Relaxed point defects in HgZn3Te4 (I-42m)

Each is one defect in a periodic cell, named by the atoms that it adds and removes. Nearby atoms may have rearranged, and its site needn't be the most stable one. Unless it was free, the lattice is the bulk crystal's, which may come from another functional.

One Te vacancy (Hg6Te23Zn18, charge +2), relaxed in r2SCAN+rVV10:
47
Lattice="3.0979 -9.2937 -6.1665 3.0979 9.2937 -6.1665 9.2937 -3.0979 6.1665" pbc="T T T"
Zn 6.217 -3.126 -9.304
Zn 9.637 -0.393 -8.878
Zn 5.812 3.427 -8.895
Te 4.674 -4.681 -7.81
Te 7.624 -1.501 -7.76
Te 4.702 1.42 -7.775
Zn 6.538 -5.849 -6.526
Hg 3.121 -3.005 -6.161
Hg 9.294 -3.135 -6.138
Zn 6.225 0.033 -6.147
Zn 12.35 -0.007 -6.144
Hg 9.29 3.09 -6.072
Zn 6.197 6.164 -6.137
Te 10.896 -1.47 -4.561
Te 4.737 -1.435 -4.563
Te 4.738 4.694 -4.564
Te 7.638 -4.761 -4.503
Te 13.845 -4.731 -4.527
Te 7.674 1.463 -4.536
Zn 9.337 -6.237 -3.114
Zn 6.17 -3.064 -3.103
Zn 12.335 -3.095 -3.105
Zn 3.079 0.034 -3.135
Zn 9.294 -0.006 -3.067
Zn 6.22 3.092 -3.08
Zn 9.294 6.181 -3.095
Te 10.737 -10.698 -1.642
Te 7.821 -7.775 -1.589
Te 4.612 -4.573 -1.586
Te 10.744 -4.583 -1.628
Te 1.693 -1.649 -1.635
Te 7.82 -1.646 -1.626
Te 4.608 1.572 -1.627
Te 10.775 1.631 -1.621
Te 7.826 4.573 -1.604
Hg 12.066 5.877 -0.358
Zn 9.278 -3.115 -0.03
Hg 6.294 0.014 0.006
Hg 12.372 0.011 0.001
Zn 9.304 3.093 -0.019
Te 10.757 -7.786 1.544
Te 7.838 -4.555 1.615
Te 4.613 -1.636 1.556
Te 10.752 -1.64 1.566
Te 7.861 1.631 1.598
Zn 9.327 -0.023 3.027
Zn 9.292 -6.195 3.066

One Te vacancy (Hg6Te23Zn18, charge -2), relaxed in r2SCAN+rVV10:
47
Lattice="3.0979 -9.2937 -6.1665 3.0979 9.2937 -6.1665 9.2937 -3.0979 6.1665" pbc="T T T"
Zn 6.115 -2.991 -9.385
Zn 8.442 0.805 -9.051
Zn 6.654 2.523 -9.132
Te 4.663 -4.671 -7.937
Te 7.622 -1.485 -7.798
Te 4.628 1.403 -7.739
Zn 6.17 -6.223 -6.473
Hg 9.227 -3.167 -6.187
Zn 6.098 -0.105 -6.166
Zn 12.432 -0.074 -6.18
Hg 4.393 -8.022 -5.75
Te 14.042 -4.494 -4.767
Te 7.525 -4.892 -4.624
Te 4.643 -1.567 -4.556
Te 10.885 -1.552 -4.561
Te 7.673 1.425 -4.641
Te 4.732 4.745 -4.582
Zn 6.236 3.082 -3.164
Zn 9.225 -6.306 -3.116
Zn 12.417 -3.253 -3.137
Zn 6.132 -3.203 -3.1
Zn 2.998 -0.118 -3.054
Zn 9.274 -0.03 -3.105
Te 7.782 -1.69 -1.65
Te 4.628 1.548 -1.742
Te 7.834 4.569 -1.654
Te 7.758 -7.935 -1.647
Te 10.718 -4.667 -1.643
Te 4.536 -4.631 -1.583
Te 10.759 1.618 -1.642
Te 10.871 -10.875 -1.5
Te 1.507 -1.541 -1.457
Hg 12.284 -6.345 0.031
Hg 6.317 -6.163 -0.025
Zn 9.267 -3.157 -0.025
Zn 3.133 -3.012 -0.024
Hg 12.354 0.01 0.033
Zn 9.396 3.199 0.015
Hg 6.127 -0.113 0.051
Te 7.824 1.643 1.511
Te 10.716 -1.663 1.598
Te 10.911 -8.087 1.716
Te 7.868 -4.599 1.679
Te 4.407 -1.498 1.714
Zn 9.475 -6.273 3.122
Zn 6.185 -2.961 3.072
Zn 9.154 -0.05 3.069

One Te vacancy (Hg6Te23Zn18, charge +1, atomic moments summing to 0.5 μB), relaxed in r2SCAN+rVV10:
47
Lattice="3.0979 -9.2937 -6.1665 3.0979 9.2937 -6.1665 9.2937 -3.0979 6.1665" pbc="T T T"
Zn 6.138 -3.113 -9.342
Zn 9.557 -0.391 -8.97
Zn 5.8 3.355 -8.978
Te 4.651 -4.723 -7.848
Te 7.605 -1.531 -7.77
Te 4.672 1.405 -7.774
Zn 6.458 -5.938 -6.518
Hg 3.111 -3.053 -6.188
Zn 6.217 0.021 -6.158
Zn 12.374 -0.046 -6.21
Hg 9.29 -3.142 -6.133
Hg 9.286 3.077 -6.123
Hg 3.485 -8.893 -5.829
Te 13.947 -4.633 -4.639
Te 4.715 -1.458 -4.581
Te 10.906 -1.479 -4.568
Te 4.737 4.714 -4.571
Te 7.606 -4.794 -4.535
Te 7.673 1.457 -4.549
Zn 12.369 -3.166 -3.152
Zn 9.316 -6.257 -3.127
Zn 6.145 -3.094 -3.115
Zn 3.024 -0.062 -3.106
Zn 9.293 -0.022 -3.076
Zn 6.205 3.09 -3.096
Te 4.584 1.548 -1.666
Te 10.802 -10.814 -1.556
Te 7.792 -7.82 -1.63
Te 4.571 -4.615 -1.628
Te 10.733 -4.594 -1.648
Te 7.797 -1.658 -1.639
Te 10.767 1.618 -1.626
Te 7.815 4.564 -1.617
Te 1.575 -1.576 -1.549
Zn 3.06 -3.111 -0.056
Zn 9.273 -3.122 -0.038
Hg 6.275 0.031 0.007
Hg 12.361 0.005 0.027
Zn 9.362 3.153 -0.025
Te 10.711 -7.781 1.539
Te 4.611 -1.669 1.535
Te 7.818 -4.574 1.594
Te 10.736 -1.659 1.58
Te 7.88 1.651 1.576
Zn 9.285 -6.158 3.106
Zn 6.224 -3.112 3.097
Zn 9.225 -0.079 3.052

One Zn vacancy (Hg6Te24Zn17, charge -2), relaxed in r2SCAN+rVV10:
47
Lattice="3.0979 -9.2937 -6.1665 3.0979 9.2937 -6.1665 9.2937 -3.0979 6.1665" pbc="T T T"
Zn 6.192 -3.116 -9.247
Te 4.84 1.531 -7.912
Te 7.664 -1.462 -7.788
Te 4.715 -4.72 -7.743
Hg 3.198 2.973 -6.251
Zn 6.103 0.031 -6.22
Hg 3.234 -9.218 -6.082
Zn 6.146 -6.28 -6.119
Hg 9.279 -3.072 -6.143
Te 7.65 -4.722 -4.558
Te 13.874 -4.711 -4.561
Te 4.726 -1.484 -4.568
Te 10.941 -1.469 -4.554
Te 7.673 1.472 -4.606
Te 4.724 4.722 -4.587
Te 4.659 -7.557 -4.432
Zn 6.165 -9.248 -3.164
Zn 9.273 -6.193 -3.07
Zn 3.097 -0.025 -3.084
Zn 9.307 0.029 -3.107
Zn 6.21 3.092 -3.12
Zn 6.143 -3.13 -3.004
Zn 12.439 -3.079 -3.003
Te 4.443 -4.64 -1.754
Te 10.766 -10.76 -1.57
Te 7.794 -7.815 -1.603
Te 10.766 -4.577 -1.594
Te 1.611 -1.634 -1.606
Te 7.836 -1.619 -1.622
Te 4.572 1.633 -1.617
Te 10.788 1.622 -1.6
Te 7.818 4.568 -1.603
Hg 6.11 -6.059 -0.099
Zn 3.171 -3.148 -0.069
Zn 9.315 -9.194 0.037
Zn 9.291 -3.097 0.011
Hg 6.198 -0.004 0.005
Zn 9.321 3.102 -0.002
Hg 12.273 -6.271 0.111
Te 7.809 -4.572 1.608
Te 4.566 -1.641 1.603
Te 10.769 -1.613 1.611
Te 7.826 1.638 1.612
Te 10.821 -7.942 1.732
Zn 9.332 -6.245 3.002
Zn 6.212 -3.084 3.096
Zn 9.291 -0.001 3.11

One interstitial Te atom (Hg6Te25Zn18, charge -2), loosely relaxed in r2SCAN+rVV10:
49
Lattice="3.0979 -9.2937 -6.1665 3.0979 9.2937 -6.1665 9.2937 -3.0979 6.1665" pbc="T T T"
Zn 6.18 -3.087 -9.27
Zn 9.271 -0.037 -9.217
Te 4.72 -4.747 -7.86
Te 4.639 1.485 -7.908
Te 7.613 -1.49 -7.767
Hg 9.309 -3.269 -6.346
Zn 5.914 -0.125 -6.302
Zn 6.109 -6.22 -6.165
Zn 6.323 6.031 -6.061
Hg 3.362 2.983 -6.001
Hg 9.529 2.876 -5.554
Te 10.856 -1.545 -4.716
Te 7.256 1.335 -4.7
Te 4.699 -7.731 -4.556
Te 7.527 -4.652 -4.6
Te 4.684 -1.688 -4.585
Te 13.859 -4.659 -4.543
Te 4.82 4.703 -4.387
Te 10.52 -7.426 -4.18
Zn 9.088 -0.108 -3.367
Zn 12.278 -3.088 -3.16
Zn 3.202 -6.162 -3.043
Zn 6.127 -3.164 -2.976
Zn 6.153 2.939 -2.979
Zn 8.884 -6 -2.864
Te 10.333 2.094 -2.86
Zn 3.244 -0.416 -2.839
Te 10.892 -10.648 -1.747
Te 10.684 -4.487 -1.601
Te 7.742 -1.564 -1.641
Te 7.91 4.435 -1.638
Te 7.684 -7.849 -1.455
Te 4.511 1.522 -1.5
Te 4.707 -4.744 -1.437
Te 1.613 -1.858 -1.415
Zn 9.347 -9.354 -0.064
Hg 12.315 -6.254 -0.143
Zn 9.514 -2.716 -0.031
Te 10.094 0.815 0.117
Hg 6.266 0.112 0.168
Zn 9.06 3.145 0.328
Te 8.032 -4.201 1.475
Te 10.841 -7.899 1.564
Te 4.598 -1.657 1.683
Te 11.148 -1.965 1.875
Zn 9.561 0.119 2.615
Zn 9.471 -6.062 2.849
Zn 6.307 -3.095 3.118
Hg 9.234 -3.067 6.042

One interstitial Te atom (Hg6Te25Zn18, charge -1, atomic moments summing to 0.6 μB), loosely relaxed in r2SCAN+rVV10:
49
Lattice="3.0979 -9.2937 -6.1665 3.0979 9.2937 -6.1665 9.2937 -3.0979 6.1665" pbc="T T T"
Zn 6.194 -3.102 -9.245
Zn 9.293 -0.044 -9.21
Te 4.731 -4.771 -7.858
Te 4.65 1.492 -7.879
Te 7.629 -1.492 -7.755
Hg 9.278 -3.258 -6.305
Zn 5.982 -0.078 -6.293
Zn 6.142 -6.215 -6.157
Zn 6.27 6.084 -6.076
Hg 3.415 2.959 -5.927
Hg 9.278 3.09 -5.806
Te 10.889 -1.58 -4.695
Te 7.363 1.387 -4.683
Te 4.727 -7.733 -4.552
Te 7.565 -4.69 -4.557
Te 4.685 -1.585 -4.577
Te 13.889 -4.647 -4.491
Te 4.851 4.714 -4.369
Te 10.551 -7.527 -4.234
Zn 9.165 -0.113 -3.399
Zn 3.182 -6.197 -3.073
Zn 12.292 -3.1 -3.112
Zn 6.159 -3.11 -3.029
Zn 6.206 2.975 -2.953
Zn 3.167 -0.293 -2.886
Zn 8.944 -6.095 -2.848
Te 10.38 2.072 -2.723
Te 10.849 -10.686 -1.721
Te 7.782 -1.558 -1.667
Te 10.712 -4.552 -1.606
Te 7.913 4.454 -1.573
Te 4.624 -4.639 -1.537
Te 1.596 -1.804 -1.451
Te 4.526 1.543 -1.526
Te 7.66 -7.852 -1.415
Hg 12.393 -6.246 -0.113
Zn 9.409 -2.884 -0.084
Zn 9.324 -9.363 -0.044
Te 10.189 0.901 -0.021
Hg 6.24 0.037 0.106
Zn 9.082 3.185 0.402
Te 10.87 -7.912 1.529
Te 7.957 -4.365 1.492
Te 4.603 -1.67 1.676
Te 10.959 -1.922 1.806
Zn 9.437 0.091 2.715
Zn 9.514 -6.152 2.875
Zn 6.28 -3.129 3.127
Hg 9.236 -3.057 6.08

One interstitial Hg atom (Hg7Te24Zn18, charge +2), relaxed in r2SCAN+rVV10:
49
Lattice="3.0979 -9.2937 -6.1665 3.0979 9.2937 -6.1665 9.2937 -3.0979 6.1665" pbc="T T T"
Zn 6.195 -3.119 -9.252
Zn 6.141 3.054 -9.269
Zn 9.217 -0.009 -9.21
Te 7.644 -1.5 -7.766
Te 4.712 1.469 -7.77
Te 4.733 -4.697 -7.749
Zn 6.046 6.033 -6.39
Zn 6.21 -6.148 -6.17
Zn 6.173 -0.015 -6.2
Hg 3.12 -3.076 -6.135
Hg 9.281 -3.075 -6.13
Zn 12.398 -0.004 -6.122
Hg 3.109 3.084 -6.144
Hg 9.052 3.327 -5.924
Hg 3.346 9.049 -5.917
Te 4.758 -7.624 -4.553
Te 10.916 -1.471 -4.555
Te 4.734 -1.45 -4.555
Te 4.73 4.723 -4.566
Te 7.67 -4.715 -4.549
Te 13.819 -4.739 -4.524
Te 7.637 1.417 -4.549
Hg 9.297 -9.294 -3.303
Zn 9.312 -6.108 -3.064
Zn 6.215 -3.064 -3.112
Zn 12.369 -3.066 -3.06
Zn 3.117 0.027 -3.112
Zn 9.298 -0.014 -3.086
Zn 12.371 3.05 -3.143
Zn 6.198 3.075 -3.104
Zn 9.279 6.152 -3.076
Te 4.577 -4.597 -1.714
Te 1.601 -1.629 -1.711
Te 10.794 -4.559 -1.578
Te 7.851 -1.651 -1.605
Te 10.802 1.591 -1.646
Te 4.536 1.665 -1.614
Te 7.765 4.597 -1.628
Te 10.864 -10.857 -1.493
Te 7.739 -7.727 -1.49
Hg 6.199 0.014 -0.166
Zn 9.444 3.243 -0.215
Zn 9.335 -3.083 -0.004
Te 4.42 -1.745 1.521
Te 7.957 1.771 1.545
Te 10.787 -7.822 1.587
Te 7.855 -4.529 1.609
Te 10.765 -1.613 1.613
Zn 9.373 0.02 3.101

One interstitial Hg atom (Hg7Te24Zn18, charge +1, atomic moments summing to 0.6 μB), relaxed in r2SCAN+rVV10:
49
Lattice="3.0979 -9.2937 -6.1665 3.0979 9.2937 -6.1665 9.2937 -3.0979 6.1665" pbc="T T T"
Zn 6.173 3.063 -9.274
Zn 6.196 -3.12 -9.243
Zn 9.29 -0.032 -9.221
Te 7.661 -1.493 -7.767
Te 4.715 1.468 -7.782
Te 4.727 -4.713 -7.75
Zn 6.027 6.044 -6.347
Zn 6.199 -6.166 -6.155
Zn 6.182 -0.006 -6.198
Hg 3.118 -3.078 -6.142
Hg 9.287 -3.088 -6.131
Zn 12.393 -0.001 -6.142
Hg 9.093 3.269 -5.978
Hg 3.315 9.128 -5.965
Te 4.736 -1.452 -4.559
Te 10.921 -1.474 -4.551
Te 4.696 4.693 -4.562
Te 4.796 -7.643 -4.515
Te 7.678 -4.728 -4.545
Te 13.857 -4.736 -4.528
Te 7.622 1.431 -4.527
Hg 9.306 -9.293 -3.269
Zn 9.318 -6.173 -3.072
Zn 6.21 -3.076 -3.105
Zn 12.38 -3.095 -3.073
Zn 3.109 0.023 -3.11
Zn 9.298 -0.009 -3.089
Zn 6.189 3.087 -3.081
Te 4.555 -4.575 -1.689
Te 1.603 -1.633 -1.702
Te 10.806 1.612 -1.663
Te 7.79 4.623 -1.651
Te 10.779 -4.568 -1.588
Te 7.847 -1.644 -1.613
Te 4.533 1.66 -1.61
Te 10.897 -10.892 -1.435
Te 7.702 -7.696 -1.446
Zn 9.444 3.255 -0.203
Hg 6.202 0.02 -0.128
Zn 9.313 -3.095 -0.001
Hg 12.375 -0.027 0.009
Te 4.403 -1.765 1.454
Te 7.994 1.791 1.485
Te 10.788 -7.824 1.587
Te 7.822 -4.513 1.614
Te 10.741 -1.616 1.62
Zn 9.278 -6.214 3.005
Zn 6.181 -3.069 3.074
Zn 9.317 0.015 3.114

One interstitial Zn atom (Hg6Te24Zn19, charge +2), relaxed in r2SCAN+rVV10:
49
Lattice="3.0979 -9.2937 -6.1665 3.0979 9.2937 -6.1665 9.2937 -3.0979 6.1665" pbc="T T T"
Zn 6.21 -3.129 -9.286
Zn 9.225 -0.026 -9.253
Zn 6.171 3.039 -9.295
Te 4.764 -4.713 -7.766
Te 7.661 -1.515 -7.795
Te 4.737 1.449 -7.796
Zn 6.125 6.08 -6.341
Zn 6.241 -6.19 -6.203
Hg 9.307 -3.099 -6.17
Zn 6.189 -0.037 -6.216
Hg 3.153 3.08 -6.164
Hg 3.14 -3.101 -6.145
Zn 12.413 -0.023 -6.139
Hg 9.112 3.26 -5.988
Hg 3.32 9.038 -5.969
Te 4.761 -7.652 -4.597
Te 13.821 -4.765 -4.555
Te 7.682 -4.728 -4.582
Te 4.751 -1.47 -4.57
Te 10.934 -1.497 -4.58
Te 7.668 1.395 -4.578
Te 4.769 4.725 -4.584
Zn 9.315 -9.318 -3.242
Zn 9.307 -6.111 -3.076
Zn 6.228 -3.085 -3.125
Zn 12.391 -3.09 -3.083
Zn 3.14 0.013 -3.123
Zn 9.316 -0.041 -3.105
Zn 12.396 3.028 -3.119
Zn 6.225 3.058 -3.139
Zn 9.311 6.097 -3.111
Te 4.592 -4.605 -1.712
Te 1.639 -1.643 -1.707
Te 10.816 -10.822 -1.605
Te 7.81 -7.814 -1.6
Te 10.816 -4.582 -1.601
Te 7.859 -1.662 -1.624
Te 4.587 1.632 -1.638
Te 10.802 1.564 -1.64
Te 7.8 4.549 -1.644
Zn 9.402 3.155 -0.166
Hg 6.24 0.005 -0.138
Zn 9.349 -3.105 -0.031
Te 10.795 -7.84 1.575
Te 7.889 -4.581 1.58
Te 4.548 -1.675 1.561
Te 10.795 -1.634 1.584
Te 7.879 1.657 1.603
Zn 9.41 -0.008 3.095

Te in place of one Zn atom (Hg6Te25Zn17, charge +1, atomic moments summing to 0.6 μB), relaxed in r2SCAN+rVV10:
48
Lattice="3.0979 -9.2937 -6.1665 3.0979 9.2937 -6.1665 9.2937 -3.0979 6.1665" pbc="T T T"
Zn 6.206 -3.177 -9.354
Te 7.933 -1.628 -8.065
Te 4.546 1.743 -8.033
Te 4.747 -4.679 -7.764
Te 5.785 -0.405 -6.57
Zn 6.21 -6.15 -6.171
Hg 9.342 -3.173 -6.118
Hg 15.427 -3.076 -6.117
Hg 9.263 3.022 -6.067
Te 4.739 -7.637 -4.594
Te 10.882 -1.431 -4.625
Te 4.787 4.681 -4.604
Te 7.684 -4.725 -4.533
Te 13.842 -4.724 -4.53
Te 7.646 1.415 -4.491
Te 4.54 -1.66 -4.19
Zn 6.352 -9.17 -3.212
Zn 3.212 -6.057 -3.185
Zn 12.302 -3.084 -3.17
Zn 9.352 -6.168 -3.066
Zn 9.323 -0.01 -3.055
Zn 6.217 3.086 -3.062
Zn 12.387 3.101 -3.067
Zn 6.301 -3.186 -2.933
Zn 3.008 0.076 -2.917
Te 10.77 -10.754 -1.613
Te 7.842 -7.758 -1.604
Te 10.795 -4.527 -1.582
Te 7.882 -1.623 -1.565
Te 10.755 1.642 -1.594
Te 4.587 1.664 -1.567
Te 7.851 4.566 -1.622
Te 4.598 -4.599 -1.528
Te 1.559 -1.619 -1.537
Zn 9.288 -9.287 -0.053
Hg 12.371 -6.201 0.016
Zn 3.109 -3.062 -0.011
Zn 9.307 -3.107 0.043
Hg 6.246 0.024 -0.008
Zn 9.288 3.106 0.01
Hg 12.308 0.05 0.099
Te 10.719 -7.818 1.591
Te 7.823 -4.584 1.615
Te 4.628 -1.624 1.571
Te 7.839 1.642 1.622
Te 10.752 -1.627 1.662
Zn 6.224 -3.092 3.079
Zn 9.296 0.035 3.115

Hg in place of one Te atom (Hg7Te23Zn18, charge -2), loosely relaxed in r2SCAN+rVV10:
48
Lattice="3.0979 -9.2937 -6.1665 3.0979 9.2937 -6.1665 9.2937 -3.0979 6.1665" pbc="T T T"
Zn 6.149 -2.979 -9.436
Zn 6.152 2.605 -9.396
Zn 9.463 -0.164 -8.891
Te 4.685 -4.638 -7.978
Te 7.649 -1.582 -7.701
Te 4.616 1.358 -7.662
Zn 5.776 -6.559 -6.511
Zn 6.189 -0.06 -6.117
Hg 9.257 -3.207 -5.996
Hg 3.184 -7.741 -5.662
Te 14.021 -4.489 -4.781
Te 7.499 -4.922 -4.681
Te 4.697 -1.557 -4.555
Te 7.726 1.438 -4.59
Te 4.762 4.753 -4.604
Te 10.98 -1.519 -4.524
Hg 5.523 -7.621 -4.19
Zn 6.245 3.09 -3.157
Zn 9.195 -6.242 -3.135
Zn 12.434 -3.262 -3.108
Zn 6.187 -3.243 -3.122
Zn 3.03 -0.117 -3.081
Zn 9.326 -0.04 -3.078
Te 4.588 1.609 -1.792
Te 10.714 -10.743 -1.734
Te 4.48 -4.706 -1.716
Te 7.767 -1.666 -1.653
Te 10.71 -4.638 -1.649
Te 10.774 1.644 -1.62
Te 7.808 4.584 -1.626
Te 7.969 -7.854 -1.417
Te 1.493 -1.407 -1.408
Zn 3.064 -3.072 -0.16
Hg 6.193 -6.149 -0.072
Hg 12.352 -6.281 -0.021
Zn 9.268 -3.109 -0.049
Hg 6.115 0.026 -0.04
Zn 9.384 3.207 -0.001
Zn 9.457 -9.318 0.12
Hg 12.352 0.018 0.06
Te 7.786 1.702 1.486
Te 7.839 -4.588 1.597
Te 4.526 -1.643 1.573
Te 10.705 -1.65 1.596
Te 10.818 -7.8 1.779
Zn 6.158 -3.133 3.009
Zn 9.194 0.061 2.979
Zn 9.391 -6.079 3.202

Hg in place of one Te atom (Hg7Te23Zn18, charge -4), loosely relaxed in r2SCAN+rVV10:
48
Lattice="3.0979 -9.2937 -6.1665 3.0979 9.2937 -6.1665 9.2937 -3.0979 6.1665" pbc="T T T"
Zn 6.222 -2.828 -9.173
Zn 9.315 -0.25 -9.031
Te 4.606 -4.652 -7.997
Te 4.752 1.479 -7.65
Te 7.888 -1.854 -7.378
Zn 5.625 -6.566 -6.453
Hg 3.743 -8.318 -6.336
Hg 3.155 -3.008 -6.228
Zn 6.387 -0.07 -6.241
Zn 6.143 6.335 -6.061
Hg 3.165 3.059 -6.009
Hg 9.663 -4.021 -5.051
Te 14.108 -4.388 -4.672
Te 4.773 -1.427 -4.586
Te 11.041 -1.314 -4.56
Te 7.73 1.496 -4.566
Te 6.749 -5.331 -4.475
Te 4.704 4.822 -4.453
Hg 4.814 -7.77 -3.78
Zn 9.138 -6.067 -3.407
Zn 3.043 -6.18 -3.162
Zn 5.968 -3.252 -3.104
Zn 12.482 -2.991 -3.124
Zn 3.053 -0.062 -3.142
Zn 9.397 0.045 -3.082
Zn 6.28 3.151 -3.062
Te 7.82 -1.741 -1.798
Te 10.665 -10.696 -1.677
Te 10.789 -4.57 -1.721
Te 4.528 1.644 -1.741
Te 7.978 -7.777 -1.623
Te 1.57 -1.552 -1.554
Te 7.873 4.679 -1.646
Te 10.835 1.648 -1.524
Te 4.4 -4.517 -1.433
Hg 6.218 -0.04 -0.195
Hg 6.232 -6.209 -0.145
Zn 9.341 -3.124 -0.108
Zn 9.405 -9.132 0.048
Zn 9.459 3.341 0
Te 7.794 1.722 1.377
Te 7.885 -4.576 1.534
Te 10.829 -7.65 1.634
Te 4.682 -1.588 1.595
Te 10.65 -1.622 1.62
Zn 6.259 -3.133 2.98
Zn 9.076 0.094 2.977
Zn 9.311 -6.141 3.123

Hg in place of one Te atom (Hg7Te23Zn18, charge -1, atomic moments summing to 0.5 μB), relaxed in r2SCAN+rVV10:
48
Lattice="3.0979 -9.2937 -6.1665 3.0979 9.2937 -6.1665 9.2937 -3.0979 6.1665" pbc="T T T"
Hg 5.788 1.177 -11.233
Zn 6.178 -3.069 -9.361
Zn 5.952 2.951 -9.328
Zn 9.374 -0.202 -9.164
Te 4.688 -4.686 -7.898
Te 7.639 -1.545 -7.752
Te 4.62 1.395 -7.662
Zn 6.251 -6.098 -6.399
Hg 3.114 -3.11 -6.185
Hg 9.374 -3.083 -6.132
Zn 6.208 -0.032 -6.136
Te 13.925 -4.676 -4.683
Hg 5.453 -7.665 -4.559
Te 7.691 -4.736 -4.626
Te 11.026 -1.485 -4.55
Te 7.728 1.434 -4.582
Te 4.758 4.717 -4.601
Te 4.704 -1.497 -4.544
Zn 9.272 -6.26 -3.139
Zn 6.174 -3.178 -3.127
Zn 12.412 -3.243 -3.086
Zn 9.342 -0.057 -3.097
Zn 6.239 3.079 -3.149
Zn 3.004 -0.105 -3.037
Te 4.515 -4.754 -1.768
Te 7.789 -1.66 -1.652
Te 4.592 1.609 -1.731
Te 7.83 4.563 -1.65
Te 10.828 -10.844 -1.62
Te 7.876 -7.9 -1.61
Te 10.714 -4.629 -1.634
Te 10.781 1.621 -1.634
Te 1.484 -1.425 -1.381
Zn 3.038 -3.143 -0.202
Hg 6.231 -6.228 -0.067
Zn 9.411 -9.298 -0.029
Zn 9.265 -3.118 -0.041
Hg 6.147 -0.004 -0.017
Zn 9.322 3.115 -0.036
Hg 12.325 0.016 0.078
Te 4.56 -1.74 1.505
Te 7.823 1.617 1.538
Te 10.701 -7.699 1.647
Te 7.809 -4.587 1.576
Te 10.719 -1.673 1.601
Zn 6.209 -3.09 3.05
Zn 9.23 -0.035 3.049
Zn 9.341 -6.034 3.206

Hg in place of one Te atom (Hg7Te23Zn18, charge -3, atomic moments summing to 0.6 μB), loosely relaxed in r2SCAN+rVV10:
48
Lattice="3.0979 -9.2937 -6.1665 3.0979 9.2937 -6.1665 9.2937 -3.0979 6.1665" pbc="T T T"
Zn 6.122 -2.949 -9.327
Zn 9.29 -0.132 -9.147
Te 4.666 -4.673 -7.922
Te 4.788 1.531 -7.789
Te 7.728 -1.646 -7.66
Zn 5.558 -6.549 -6.231
Zn 6.271 -0.006 -6.245
Hg 3.882 -8.672 -6.067
Hg 3.128 3.049 -6.138
Zn 6.16 6.31 -6.076
Hg 9.185 -3.325 -5.771
Te 14.03 -4.471 -4.742
Te 7.314 -5.082 -4.595
Te 4.763 -1.474 -4.627
Te 7.694 1.47 -4.568
Te 11.001 -1.422 -4.538
Te 4.7 4.763 -4.53
Hg 4.986 -7.439 -3.808
Zn 9.179 -6.246 -3.109
Zn 6.181 -3.191 -3.141
Zn 12.486 -3.088 -3.13
Zn 3.114 -0.075 -3.108
Zn 9.355 0.02 -3.085
Zn 6.194 3.094 -3.073
Zn 9.32 6.176 -3.071
Zn 3.146 -5.961 -3.048
Te 10.744 -4.561 -1.722
Te 7.815 -1.641 -1.69
Te 10.815 -10.833 -1.608
Te 1.625 -1.652 -1.635
Te 10.783 1.648 -1.567
Te 4.482 1.655 -1.646
Te 7.796 4.6 -1.598
Te 7.928 -7.93 -1.504
Te 4.581 -4.426 -1.437
Hg 6.251 -6.233 -0.078
Hg 12.384 -6.178 -0.076
Zn 9.306 -3.096 -0.062
Hg 6.144 0.017 -0.082
Zn 9.463 -9.333 0.041
Zn 9.366 3.237 0.032
Te 7.792 1.689 1.518
Te 10.779 -7.723 1.624
Te 7.843 -4.558 1.57
Te 10.722 -1.644 1.612
Te 4.634 -1.611 1.659
Zn 9.163 0.023 3.045
Zn 9.277 -6.168 3.09

Zn in place of one Te atom (Hg6Te23Zn19, charge +2), relaxed in r2SCAN+rVV10:
48
Lattice="3.0979 -9.2937 -6.1665 3.0979 9.2937 -6.1665 9.2937 -3.0979 6.1665" pbc="T T T"
Zn 6.226 -3.147 -9.249
Zn 9.47 -0.183 -9.057
Zn 6.031 3.247 -9.094
Te 4.69 -4.728 -7.756
Te 7.623 -1.45 -7.784
Te 4.724 1.461 -7.774
Zn 6.349 -6.043 -6.295
Hg 9.338 -3.058 -6.215
Hg 3.115 -3.013 -6.173
Zn 6.203 0.032 -6.144
Zn 12.369 -0.011 -6.142
Hg 9.278 3.103 -6.067
Zn 6.16 6.174 -6.135
Te 4.737 -1.445 -4.556
Te 4.726 4.692 -4.554
Te 7.669 -4.704 -4.536
Te 13.863 -4.744 -4.5
Te 10.909 -1.461 -4.548
Te 7.655 1.466 -4.524
Zn 5.12 -7.206 -4.115
Zn 9.325 -6.186 -3.096
Zn 6.189 -3.062 -3.085
Zn 12.375 -3.08 -3.087
Zn 3.104 0.033 -3.117
Zn 9.289 0.004 -3.066
Zn 6.186 3.085 -3.062
Zn 12.4 3.082 -3.084
Zn 9.271 6.199 -3.099
Te 10.738 -10.704 -1.643
Te 7.816 -7.765 -1.593
Te 4.601 -4.57 -1.596
Te 10.757 -4.552 -1.618
Te 1.683 -1.64 -1.634
Te 7.829 -1.635 -1.612
Te 4.571 1.587 -1.576
Te 10.761 1.642 -1.615
Te 7.825 4.563 -1.612
Hg 12.086 5.902 -0.312
Zn 9.28 -3.103 -0.009
Hg 6.284 0.011 0.003
Hg 12.362 0.03 -0.003
Zn 9.296 3.103 0.008
Te 10.789 -7.805 1.554
Te 7.839 -4.555 1.627
Te 4.569 -1.605 1.557
Te 10.77 -1.636 1.58
Te 7.841 1.641 1.617
Zn 9.329 -0.01 3.033
